Relaxed structures: Si0.5625Ge0.3125Sn0.125/Ge on Si0.5Ge0.5(001)

Each layer is strained to the substrate's lattice, and an alloy is one quasirandom cell.

Bulk Si0.5625Ge0.3125Sn0.125, strained in its (001) plane (10 Ge, 18 Si and 4 Sn atoms), relaxed in r2SCAN+rVV10:
32
Lattice="7.8362 0 0 0 7.8362 0 0 0 11.3994" pbc="T T T"
Ge 0.06 3.986 0.73
Ge 3.861 3.951 0.758
Ge 0.075 7.781 0.75
Si 3.847 7.807 0.774
Ge 5.882 4.047 2.104
Ge 5.853 7.712 2.079
Si 1.955 3.936 2.217
Si 1.981 7.815 2.195
Si 1.938 1.937 3.539
Si 1.984 5.894 3.534
Sn 5.903 1.956 3.606
Si 5.849 5.886 3.584
Ge 0.025 5.896 4.911
Si 3.889 5.892 4.916
Si 0.155 1.935 5.058
Ge 3.772 1.94 5.064
Si 0.142 3.938 6.296
Si 3.781 3.994 6.3
Si 0.054 7.807 6.378
Si 3.87 7.756 6.382
Sn 5.879 3.978 7.717
Ge 5.883 7.758 7.719
Si 1.959 4.054 7.751
Si 1.958 7.706 7.755
Sn 1.964 1.961 9.226
Si 1.932 5.884 9.206
Ge 5.904 5.954 9.339
Sn 5.861 1.867 9.393
Si 0.072 5.899 10.653
Ge 3.841 5.921 10.674
Si 3.863 1.923 10.906
Si 0.042 1.953 10.877

A superlattice of the two layers (65 Ge, 26 Si and 5 Sn atoms), relaxed in r2SCAN:
96
Lattice="7.8362 0 0 0 7.8362 0 0 0 34.295" pbc="T T T"
Ge 0.035 7.816 0.737
Si 3.875 7.827 0.732
Ge 0.047 3.94 0.753
Ge 3.866 3.926 0.751
Si 1.983 0.005 2.139
Ge 5.873 4.019 2.115
Ge 5.842 7.738 2.087
Si 1.959 3.91 2.205
Si 1.944 1.928 3.535
Si 1.986 5.904 3.485
Sn 5.896 1.954 3.639
Si 5.844 5.885 3.565
Ge 0.03 5.9 4.883
Si 3.881 5.897 4.894
Si 0.164 1.932 5.057
Ge 3.761 1.938 5.076
Si 0.146 3.943 6.281
Si 3.776 4.002 6.29
Si 0.057 7.803 6.368
Si 3.867 7.75 6.377
Sn 5.879 3.978 7.707
Si 1.958 4.058 7.743
Si 1.956 7.704 7.748
Ge 5.884 7.756 7.711
Sn 1.963 1.961 9.218
Si 1.93 5.885 9.196
Ge 5.905 5.955 9.334
Sn 5.86 1.864 9.393
Si 0.077 5.902 10.645
Ge 3.835 5.924 10.664
Si 3.856 1.919 10.906
Si 0.047 1.95 10.878
Ge 0.064 3.993 12.121
Ge 3.856 3.956 12.147
Ge 0.088 7.773 12.153
Si 3.834 7.801 12.177
Ge 5.882 4.06 13.483
Ge 5.853 7.697 13.457
Si 1.955 3.946 13.614
Si 1.982 7.808 13.631
Si 1.937 1.962 14.946
Sn 5.907 1.954 14.949
Si 1.988 5.872 14.981
Si 5.847 5.886 14.983
Ge 0.003 5.881 16.337
Si 3.914 5.874 16.347
Si 0.127 1.956 16.426
Ge 3.802 1.963 16.421
Ge 0.033 0.006 17.795
Ge 0.03 3.912 17.787
Ge 3.899 3.963 17.794
Ge 3.896 7.792 17.79
Ge 5.881 0.004 19.205
Ge 5.883 3.914 19.205
Ge 1.962 3.949 19.257
Ge 1.965 7.806 19.261
Ge 5.886 5.877 20.648
Ge 1.968 1.96 20.66
Ge 5.874 1.959 20.653
Ge 1.956 5.877 20.716
Ge 0.001 1.959 22.094
Ge 3.922 1.96 22.104
Ge 3.937 5.877 22.111
Ge 7.823 5.877 22.121
Ge 3.925 0.002 23.546
Ge 7.833 0.006 23.546
Ge 3.925 3.916 23.546
Ge 7.833 3.912 23.545
Ge 1.96 0 24.982
Ge 5.879 0.003 24.988
Ge 1.96 3.918 24.981
Ge 5.879 3.915 24.988
Ge 1.959 1.96 26.424
Ge 5.878 1.96 26.424
Ge 1.958 5.877 26.424
Ge 5.879 5.876 26.423
Ge 3.922 1.959 27.857
Ge 7.832 1.961 27.862
Ge 3.92 5.877 27.862
Ge 7.834 5.875 27.866
Ge 3.923 0.004 29.297
Ge 7.829 0.003 29.298
Ge 3.923 3.914 29.296
Ge 7.829 3.915 29.307
Ge 1.958 0.012 30.72
Ge 5.875 0 30.75
Ge 1.964 3.907 30.727
Ge 5.869 3.918 30.754
Ge 1.965 5.881 32.13
Ge 1.959 1.956 32.179
Ge 5.872 1.958 32.196
Ge 5.865 5.878 32.198
Ge 3.909 1.934 33.637
Ge 0.003 1.963 33.626
Ge 0.032 5.875 33.579
Ge 3.878 5.901 33.615
